Relaxed surfaces of TiMg6O8 (C2/m)

Miller indices refer to the conventional cell with roughly a = 10.3 Å, b = 6.0 Å, c = 14.6 Å, beta = 90.2°. A slab's termination, or an adsorbate's site, needn't be the most stable one. Unless it was free, the lattice is the bulk crystal's, which may come from another functional.

A (001) slab (36 Mg, 48 O and 6 Ti atoms), relaxed in r2SCAN:
90
Lattice="5.9416 0 0 0 10.3724 0 0 0 29.1463" pbc="T T F"
Ti 0 0.082 7.705
O 0 1.585 8.532
O 1.303 9.648 8.587
O 4.639 9.648 8.587
O 1.533 4.22 8.65
O 4.408 4.22 8.65
O 2.971 7.075 8.71
O 2.971 1.737 8.751
O 0 7.124 8.758
Ti 2.971 3.454 9.364
Mg 1.553 6.022 9.393
Mg 4.389 6.022 9.393
Mg 2.971 8.726 9.548
Mg 0 3.536 9.637
Ti 0 8.486 9.803
Mg 1.548 0.96 9.851
Mg 4.394 0.96 9.851
O 2.971 5.209 10.907
O 0 5.26 10.907
O 2.971 0.011 10.958
O 0 0.063 10.965
O 1.477 2.63 10.962
O 4.465 2.63 10.962
O 1.414 7.959 10.959
O 4.527 7.959 10.959
Mg 1.487 4.393 12.058
Mg 4.455 4.393 12.058
Mg 2.971 6.946 12.071
Mg 0 1.824 12.185
Mg 2.971 1.837 12.185
Mg 0 6.905 12.162
Mg 1.491 9.604 12.215
Mg 4.451 9.604 12.215
O 1.49 6.132 13.328
O 4.452 6.132 13.328
O 1.488 0.939 13.383
O 4.453 0.939 13.383
O 0 3.533 13.355
O 2.971 3.532 13.356
O 0 8.722 13.388
O 2.971 8.715 13.363
Mg 0 5.246 14.533
Mg 2.971 5.259 14.521
Mg 0 0.085 14.625
Mg 2.971 0.097 14.614
Mg 1.485 2.672 14.573
Mg 4.456 2.672 14.573
Mg 1.485 7.858 14.573
Mg 4.456 7.858 14.573
O 0 1.811 15.79
O 2.971 1.811 15.792
O 1.483 4.405 15.763
O 4.459 4.405 15.763
O 0 7.001 15.783
O 2.971 6.994 15.759
O 1.481 9.584 15.818
O 4.461 9.584 15.818
Mg 1.48 6.112 16.931
Mg 4.461 6.112 16.931
Mg 0 3.507 16.961
Mg 2.971 3.519 16.962
Mg 2.971 8.811 16.984
Mg 1.484 0.951 17.088
Mg 4.458 0.951 17.088
Mg 0 8.77 17.075
O 0 0.134 18.239
O 2.971 0.084 18.239
O 1.494 2.714 18.185
O 4.448 2.714 18.185
O 0 5.333 18.188
O 2.971 5.28 18.181
O 1.557 7.757 18.187
O 4.385 7.757 18.187
Mg 1.423 4.383 19.296
Mg 4.518 4.383 19.296
Ti 2.971 7.23 19.344
Mg 2.971 1.808 19.509
Mg 0 6.99 19.599
Ti 0 1.89 19.783
Mg 1.418 9.694 19.754
Mg 4.524 9.694 19.754
O 0 3.606 20.395
O 0 8.641 20.436
O 2.971 8.591 20.388
O 1.437 1.124 20.496
O 4.504 1.124 20.496
O 2.971 3.759 20.615
O 1.668 6.068 20.559
O 4.274 6.068 20.559
Ti 2.971 5.262 21.441
